Relaxed surfaces of HgSiAlGaAs4 (P222)

Miller indices refer to the conventional cell with roughly a = 5.8 Å, b = 5.8 Å, c = 5.6 Å. A slab's termination, or an adsorbate's site, needn't be the most stable one. Unless it was free, the lattice is the bulk crystal's, which may come from another functional.

A (010) slab (3 Al, 12 As, 3 Ga, 3 Hg and 3 Si atoms), relaxed in r2SCAN with the first 14 atoms held:
24
Lattice="5.6438 0 0 0 5.7851 0 0 0 31.3819" pbc="T T F"
As 4.221 1.522 11.303
As 1.423 4.263 11.303
Hg 0 0 12.817
Ga 2.822 2.893 12.817
As 1.423 1.522 14.332
As 4.221 4.263 14.332
Al 2.822 0 15.691
Si 0 2.893 15.691
As 4.221 1.522 17.05
As 1.423 4.263 17.05
Hg 0 0 18.565
Ga 2.822 2.893 18.565
As 1.423 1.522 20.079
As 4.221 4.263 20.079
Hg 0 0 7.877
As 1.615 1.793 8.508
As 4.029 3.992 8.508
Al 2.822 0 9.876
Si 0 2.893 9.935
Si 0 2.893 21.414
Al 2.822 0 21.477
Ga 2.822 2.893 22.579
As 4.528 1.317 22.905
As 1.116 4.468 22.905

A (010) slab (6 Al, 24 As, 6 Ga, 6 Hg and 6 Si atoms), relaxed in r2SCAN:
48
Lattice="5.6438 0 0 0 11.5701 0 0 0 31.3819" pbc="T T F"
Ga 4.044 2.821 7.063
Hg 0.024 0.063 7.907
As 4.046 9.801 8.411
As 0.797 6.705 8.512
As 1.672 1.863 8.554
As 4.753 4.808 8.783
Al 2.873 11.537 9.837
Al 2.714 5.825 9.946
Si 5.48 8.536 9.907
Si 0.18 3.035 10.089
As 4.253 1.58 11.238
As 1.382 9.98 11.164
As 4.027 7.358 11.363
As 1.596 4.278 11.484
Hg 5.586 5.834 12.722
Hg 0.024 11.551 12.717
Ga 2.937 2.844 12.92
Ga 2.71 8.757 12.859
As 1.439 1.485 14.325
As 1.355 7.324 14.328
As 4.202 10.093 14.308
As 4.292 4.279 14.36
Al 2.834 0.011 15.72
Si 0.061 2.901 15.703
Al 2.81 5.796 15.662
Si 5.582 8.686 15.679
As 1.352 10.064 17.022
As 4.289 1.538 17.054
As 1.442 4.308 17.074
As 4.205 7.27 17.057
Ga 2.933 2.972 18.523
Ga 2.707 8.629 18.462
Hg 0.058 0.049 18.66
Hg 5.62 5.766 18.665
As 4.048 10.063 19.898
As 1.617 1.573 20.019
As 1.39 7.365 20.143
As 4.262 4.195 20.218
Si 5.464 8.82 21.292
Al 2.93 0.04 21.435
Si 0.163 2.751 21.475
Al 2.77 5.752 21.545
As 0.891 10.593 22.599
As 3.971 7.648 22.827
As 4.847 0.92 22.869
As 1.598 4.016 22.971
Hg 5.619 5.849 23.475
Ga 1.6 8.606 24.319

A (010) slab (3 Al, 12 As, 3 Ga, 3 Hg and 3 Si atoms), relaxed in r2SCAN with the first 12 atoms held:
24
Lattice="5.6438 0 0 0 5.7851 0 0 0 29.8671" pbc="T T F"
Hg 0 0 11.303
Ga 2.822 2.893 11.303
As 1.423 1.522 12.817
As 4.221 4.263 12.817
Al 2.822 0 14.176
Si 0 2.893 14.176
As 4.221 1.522 15.535
As 1.423 4.263 15.535
Hg 0 0 17.05
Ga 2.822 2.893 17.05
As 1.423 1.522 18.565
As 4.221 4.263 18.565
As 1.84 2.028 7.02
As 3.805 3.763 7.02
Al 2.822 0.002 8.294
Si 0.001 2.895 8.433
As 4.241 1.46 9.782
As 1.405 4.328 9.782
Si 0.015 2.895 19.902
Al 2.826 0.024 19.97
As 4.522 1.318 21.386
As 1.112 4.475 21.38
Ga 3.07 3.176 21.671
Hg 4.232 4.699 23.632

A (110) slab (3 Al, 12 As, 3 Ga, 3 Hg and 3 Si atoms), relaxed in r2SCAN with the first 8 atoms held:
24
Lattice="5.6438 0 0 0 8.1546 0 0 0 24.4436" pbc="T T F"
Hg 0 0 11.149
Si 0 4.077 11.149
As 1.423 6.008 11.147
As 1.423 2.147 11.151
As 4.221 4.063 13.079
Al 2.822 2.025 13.188
Ga 2.822 6.103 13.188
As 4.221 8.143 13.296
As 1.583 1.804 6.916
As 1.561 6.366 6.922
Hg 0.488 4.074 7.371
Si 0.368 0.012 7.728
As 4.111 0.016 9.028
Ga 2.788 2.116 9.077
Al 2.777 6.08 9.067
As 4.251 4.099 9.189
As 1.361 1.983 15.19
As 1.374 6.141 15.199
Si 0.056 8.134 15.218
Hg 5.354 4.071 15.496
Ga 3.19 1.987 16.817
Al 3.228 6.071 16.789
As 4.563 8.114 17.301
As 4.054 4.024 17.801

A (100) slab (3 Al, 12 As, 3 Ga, 3 Hg and 3 Si atoms), relaxed in r2SCAN with the first 14 atoms held:
24
Lattice="5.6438 0 0 0 5.7473 0 0 0 31.4952" pbc="T T F"
As 1.423 1.515 11.333
As 4.221 4.233 11.333
Hg 0 0 12.855
Al 2.822 2.874 12.855
As 4.221 1.515 14.377
As 1.423 4.233 14.377
Ga 2.822 0 15.748
Si 0 2.874 15.748
As 1.423 1.515 17.118
As 4.221 4.233 17.118
Hg 0 0 18.64
Al 2.822 2.874 18.64
As 4.221 1.515 20.162
As 1.423 4.233 20.162
Hg 0 0 7.891
As 4.029 1.791 8.517
As 1.614 3.956 8.517
Ga 2.822 0 9.886
Si 0 2.874 9.957
Si 0 2.874 21.548
Ga 2.822 0 21.686
Al 2.822 2.874 22.042
As 1.196 1.436 23.037
As 4.448 4.312 23.037

A (101) slab (3 Al, 12 As, 3 Ga, 3 Hg and 3 Si atoms), relaxed in r2SCAN with the first 8 atoms held:
24
Lattice="5.7473 0 0 0 8.0821 0 0 0 24.3449" pbc="T T F"
As 4.233 4.045 11.11
As 4.233 0.096 11.232
Si 2.874 2.07 11.171
Al 2.874 6.111 11.171
As 1.515 2.058 13.147
Ga 0 0.1 13.191
Hg 0 4.141 13.191
As 1.515 6.224 13.235
As 4.133 7.937 6.617
As 4.459 4.118 6.945
Al 3.333 1.983 7.62
Si 3.246 6.038 7.645
Hg 5.494 0.081 8.933
Ga 0.019 4.059 9.126
As 1.445 6.102 9.138
As 1.5 2.063 9.204
As 4.233 0.102 15.169
Si 2.865 6.223 15.227
Al 2.792 2.14 15.299
As 4.172 4.219 15.251
Ga 0.412 4.22 16.628
Hg 0.42 0.132 16.879
As 1.806 6.086 17.306
As 1.615 2.323 17.418

A (011) slab (3 Al, 12 As, 3 Ga, 3 Hg and 3 Si atoms), relaxed in r2SCAN with the first 8 atoms held:
24
Lattice="5.7851 0 0 0 8.0551 0 0 0 24.3164" pbc="T T F"
Hg 0 0 11.143
As 1.522 2.078 11.097
Al 0 4.028 11.143
As 1.522 5.977 11.189
As 4.263 4.038 13.093
Ga 2.893 1.977 13.156
Si 2.893 6.005 13.156
As 4.263 7.971 13.219
As 1.637 6.225 6.919
As 1.814 1.929 7.048
Hg 0.399 4.056 7.449
Al 0.427 0.066 7.733
Ga 2.81 6.043 9.035
As 4.201 0.065 9.079
Si 2.888 2.064 9.112
As 4.266 4.018 9.172
As 1.503 6.013 15.113
As 1.463 1.947 15.193
Al 0.004 7.989 15.21
Hg 5.572 4.006 15.36
Si 3.268 1.926 16.668
Ga 3.309 5.952 16.725
As 4.479 0.007 17.376
As 4.178 3.836 17.665

A (120) slab (4 Al, 16 As, 4 Ga, 4 Hg and 4 Si atoms), relaxed in r2SCAN with the first 14 atoms held:
32
Lattice="5.6438 0 0 0 12.9189 0 0 0 25.7213" pbc="T T F"
Ga 2.822 5.147 10.93
Si 0 11.607 10.93
As 1.423 0.52 11.538
As 4.221 7.049 11.677
Hg 0 2.557 12.217
Al 2.822 9.016 12.217
As 4.221 10.984 12.757
As 1.423 4.594 12.897
Si 0 6.426 13.504
Ga 2.822 12.885 13.504
As 1.423 8.258 14.111
As 4.221 1.868 14.251
Al 2.822 3.835 14.791
Hg 0 10.295 14.791
As 1.761 2.261 7.653
Hg 0.124 0.402 7.948
As 1.635 5.695 8.807
Si 0.502 3.716 8.96
As 4.102 11.885 9.103
Al 2.925 1.116 9.613
Hg 0.46 7.683 9.956
As 4.206 3.215 10.145
As 1.569 9.959 10.245
As 4.514 5.63 15.485
As 1.526 12.353 15.498
Ga 3.238 7.706 15.641
Si 0.113 1.319 16.006
As 1.253 3.291 16.727
Al 3.506 11.506 16.761
Ga 2.868 1.572 16.952
As 4.312 9.321 17.054
As 4.686 0.421 17.944

A (210) slab (4 Al, 16 As, 4 Ga, 4 Hg and 4 Si atoms), relaxed in r2SCAN with the first 14 atoms held:
32
Lattice="5.6438 0 0 0 12.8683 0 0 0 25.7669" pbc="T T F"
Si 0 1.267 10.946
Al 2.822 7.701 10.946
As 1.423 12.305 11.559
As 4.221 5.803 11.694
Ga 2.822 3.833 12.238
Hg 0 10.268 12.238
As 4.221 1.864 12.781
As 1.423 8.23 12.916
Si 0 6.4 13.529
Al 2.822 12.834 13.529
As 1.423 4.57 14.143
As 4.221 10.936 14.278
Hg 0 2.533 14.821
Ga 2.822 8.967 14.821
As 1.759 10.581 7.652
Hg 0.125 12.441 7.934
As 1.634 7.154 8.829
Si 0.503 9.129 8.967
As 4.11 1.006 9.105
Ga 2.925 11.732 9.622
Hg 0.449 5.168 9.978
As 1.582 2.902 10.242
As 4.207 9.627 10.157
As 1.57 0.499 15.547
As 4.525 7.173 15.518
Al 3.252 5.109 15.64
Si 0.151 11.468 16.074
Al 2.926 11.361 16.596
As 1.349 9.571 16.798
Ga 3.589 1.335 16.94
As 4.361 3.525 17.09
As 4.655 12.253 18.001

A (021) slab (4 Al, 16 As, 4 Ga, 4 Hg and 4 Si atoms), relaxed in r2SCAN with the first 14 atoms held:
32
Lattice="5.7851 0 0 0 12.6666 0 0 0 25.6636" pbc="T T F"
Al 0 1.211 10.911
Ga 2.893 7.544 10.911
As 1.522 12.014 11.487
As 4.263 5.61 11.626
Si 2.893 3.726 12.192
Hg 0 10.059 12.192
As 4.263 1.841 12.757
As 1.522 8.104 12.896
Al 0 6.24 13.472
Ga 2.893 12.574 13.472
As 1.522 4.377 14.048
As 4.263 10.64 14.187
Hg 0 2.422 14.752
Si 2.893 8.755 14.752
As 1.978 10.641 7.678
Hg 0.114 12.274 7.925
As 1.741 6.998 8.822
Al 0.571 9.054 8.928
As 4.088 0.859 9.09
Si 3.011 11.472 9.653
Hg 0.461 5.146 9.987
As 4.277 9.492 10.177
As 1.719 2.924 10.328
As 1.759 0.55 15.544
As 4.5 7.112 15.529
Ga 3.282 5.031 15.593
Al 0.14 11.167 16.008
Si 3.763 1.377 16.556
As 1.531 9.231 16.689
Ga 3.003 11.114 16.747
As 4.427 3.472 17.083
As 4.732 12.35 17.868
